Relaxed crystal structures

Sb2As2Se5I2 (C2), relaxed in r2SCAN+rVV10:
{"group": "C2", "cell": {"a": 12.941, "b": 4.239, "c": 12.859, "beta": 110.7}, "sites": [["Se", "2a", 0, 0.48, 0], ["As", "4c", 0.0958, 0.1051, 0.9207], ["Se", "4c", 0.9394, 0.0151, 0.7488], ["Se", "4c", 0.195, 0.474, 0.845], ["Sb", "4c", 0.0278, 0.5608, 0.6602], ["I", "4c", 0.1709, -0.025, 0.5826]]}

Sb2As2S5I2 (C2), relaxed in r2SCAN+rVV10:
{"group": "C2", "cell": {"a": 12.457, "b": 4.258, "c": 12.412, "beta": 109.12}, "sites": [["S", "2a", 0, 0.475, 0], ["As", "4c", 0.0955, 0.1286, 0.9224], ["S", "4c", 0.9447, 0.0237, 0.7607], ["S", "4c", 0.1849, 0.4858, 0.8442], ["Sb", "4c", 0.0239, 0.5937, 0.669], ["I", "4c", 0.1729, 0.982, 0.587]]}

Sb4S5I2 (C2), relaxed in r2SCAN+rVV10:
{"group": "C2", "cell": {"a": 12.683, "b": 4.176, "c": 12.916, "beta": 109.26}, "sites": [["S", "2a", 0, 0.475, 0], ["Sb", "4c", 0.1058, 0.0848, 0.9222], ["S", "4c", 0.9466, 0.0007, 0.7515], ["S", "4c", 0.1899, 0.488, 0.8289], ["Sb", "4c", 0.0257, 0.5619, 0.6618], ["I", "4c", 0.1697, 0.9739, 0.5805]]}

GeSbS2I (P21/m), relaxed in r2SCAN+rVV10:
{"group": "P2_1/m", "cell": {"a": 6.003, "b": 3.935, "c": 11.846, "beta": 104.1}, "sites": [["Ge", "2e", 0.187, 0.25, 0.1554], ["Sb", "2e", 0.3006, 0.25, 0.8053], ["S", "2e", 0.7882, 0.25, 0.0568], ["S", "2e", 0.8805, 0.25, 0.7243], ["I", "2e", 0.6928, 0.25, 0.3907]]}

AsSeI (Pna21), relaxed in r2SCAN+rVV10:
{"group": "Pna2_1", "cell": {"a": 8.695, "b": 10.118, "c": 4.094}, "sites": [["As", "4a", 0.0959, 0.1251, 0.36], ["Se", "4a", 0.3383, 0.4598, 0.282], ["I", "4a", 0.0182, 0.6759, 0.2429]]}

Sb2As2Se5I2 (P2), relaxed in r2SCAN+rVV10:
{"group": "P2", "cell": {"a": 6.828, "b": 4.237, "c": 12.785, "beta": 111.15}, "sites": [["Se", "1a", 0, 0.48, 0], ["As", "2e", 0.1948, 0.1064, 0.9284], ["Se", "2e", 0.8926, 0.0037, 0.7585], ["Se", "2e", 0.376, 0.477, 0.8486], ["Sb", "2e", 0.052, 0.5513, 0.6642], ["I", "2e", 0.3183, 0.9571, 0.5835]]}

Sb2As2Se5I2 (C2), relaxed in r2SCAN+rVV10:
{"group": "C2", "cell": {"a": 13.004, "b": 4.19, "c": 12.555, "beta": 97.13}, "sites": [["Se", "2a", 0, 0.48, 0], ["As", "4c", 0.8685, 0.098, 0.9223], ["Se", "4c", 0.9407, 0.0132, 0.7522], ["Se", "4c", 0.7308, 0.4688, 0.8564], ["Sb", "4c", 0.8065, 0.5364, 0.6733], ["I", "4c", 0.6321, 0.9893, 0.5939]]}
